Relaxed point defects in CuP15 (P21/m)

Each is one defect in a periodic cell, named by the atoms that it adds and removes. Nearby atoms may have rearranged, and its site needn't be the most stable one. Unless it was free, the lattice is the bulk crystal's, which may come from another functional.

P in place of one Cu atom (Cu3P61, charge +2), loosely relaxed in r2SCAN+rVV10:
64
Lattice="9.6513 -7.1118 0.1874 -9.6513 -7.1118 -0.1874 -0.1068 -7.1118 -10.1767" pbc="T T T"
P -7.201 -13.602 -8.764
P 2.379 -11.265 -8.772
P 2.37 -13.624 -8.749
P 2.452 -18.358 -8.562
P -0.858 -18.409 -8.521
P 5.62 -13.568 -8.46
P 5.628 -11.296 -8.456
P -0.94 -13.569 -8.369
P 8.796 -13.558 -8.351
P -0.949 -11.306 -8.379
P -4.016 -13.57 -8.155
P -4.016 -11.293 -8.15
P 3.892 -14.109 -7.254
P 0.854 -10.773 -7.268
P 3.888 -10.755 -7.27
P 0.796 -17.911 -7.181
P 0.851 -14.083 -7.228
P -2.493 -6.958 -7.165
P 0.797 -6.954 -7.2
P -5.85 -14.106 -7.111
P -5.844 -10.764 -7.092
P 7.153 -10.803 -6.957
P -2.38 -14.106 -6.804
P -2.377 -10.779 -6.797
Cu 0.667 -8.88 -5.962
Cu 0.656 -15.987 -5.94
P 1.311 -12.407 -5.869
P 3.65 -12.425 -5.799
P -6.283 -12.442 -5.693
P 1.04 -5.33 -5.71
P 7.012 -12.446 -5.543
P -2.49 -12.446 -5.34
P -7.165 -8.824 -4.763
P 2.492 -8.942 -4.591
P -3.65 -8.825 -4.571
P -1.244 -8.821 -4.555
P -1.241 -16.042 -4.501
P 6.016 -8.932 -4.351
Cu -0.793 -5.335 -4.333
P -0.551 -12.444 -4.095
P -7.244 -10.446 -3.328
P 2.306 -14.304 -3.176
P 2.316 -10.594 -3.213
P -3.987 -7.108 -3.193
P 2.414 -7.342 -3.133
P -0.887 -7.212 -3.072
P -0.887 -3.469 -3.064
P 5.665 -10.686 -3.023
P -3.976 -10.426 -3.039
P -0.997 -10.339 -2.965
P -1.031 -14.556 -2.873
P 5.685 -7.372 -2.778
P -5.717 -9.869 -1.868
P -8.881 -7.755 -1.876
P -5.711 -7.59 -1.933
P 3.935 -10.217 -1.766
P 0.774 -10.048 -1.733
P 3.918 -7.94 -1.658
P 0.775 -7.781 -1.738
P 0.777 -2.909 -1.731
P -2.517 -7.512 -1.625
P -2.527 -3.224 -1.621
P -2.541 -9.842 -1.5
P 7.097 -8.022 -1.239

P in place of one Cu atom (Cu3P61, charge +1, atomic moments summing to 0.5 μB), relaxed in r2SCAN+rVV10:
64
Lattice="9.6513 -7.1118 0.1874 -9.6513 -7.1118 -0.1874 -0.1068 -7.1118 -10.1767" pbc="T T T"
P 2.398 -13.613 -8.846
P 2.406 -11.226 -8.836
P -7.223 -13.59 -8.739
P -0.966 -13.57 -8.56
P -0.876 -18.389 -8.454
P 2.427 -18.339 -8.52
P -0.972 -11.288 -8.55
P 5.607 -13.54 -8.419
P 5.611 -11.277 -8.381
P 8.782 -13.533 -8.308
P -4.047 -13.562 -8.213
P -4.05 -11.292 -8.195
P 0.812 -14.128 -7.417
P 0.811 -10.721 -7.419
P 3.844 -14.107 -7.28
P 3.835 -10.749 -7.247
P 0.783 -6.949 -7.162
P 0.783 -17.894 -7.119
P -5.846 -14.109 -7.11
P -5.841 -10.759 -7.07
P -2.508 -6.962 -7.129
P -2.354 -14.116 -6.947
P -2.354 -10.77 -6.922
P 7.136 -10.802 -6.874
P 1.205 -12.423 -6.098
Cu 0.601 -15.931 -5.906
Cu 0.618 -8.905 -5.94
P 3.505 -12.442 -5.802
P -6.261 -12.45 -5.676
P 1.051 -5.33 -5.667
P -2.23 -12.453 -5.489
P 6.994 -12.467 -5.494
P -7.186 -8.751 -4.758
P 2.474 -8.974 -4.593
P -3.598 -8.915 -4.506
P -1.237 -15.931 -4.371
P -0.208 -12.459 -4.443
P -1.234 -8.924 -4.428
P 6.062 -8.815 -4.278
Cu -0.793 -5.347 -4.315
P -7.217 -10.433 -3.388
P 2.27 -10.599 -3.191
P 2.44 -7.351 -3.151
P -3.996 -7.126 -3.23
P 2.268 -14.299 -3.098
P 5.664 -10.663 -3.091
P -0.887 -7.218 -3.069
P -0.89 -3.471 -3.083
P -3.928 -10.445 -2.902
P -1.028 -10.438 -2.808
P -1.046 -14.476 -2.69
P 5.719 -7.36 -2.607
P -5.736 -9.866 -1.871
P -5.697 -7.596 -1.929
P 3.941 -10.259 -1.797
P -8.876 -7.847 -1.787
P 0.791 -7.743 -1.756
P 0.8 -2.992 -1.769
P 0.775 -10.006 -1.672
P 3.896 -7.995 -1.638
P -2.532 -7.438 -1.633
P -2.542 -3.309 -1.65
P -2.528 -9.728 -1.375
P 7.114 -8.152 -1.108
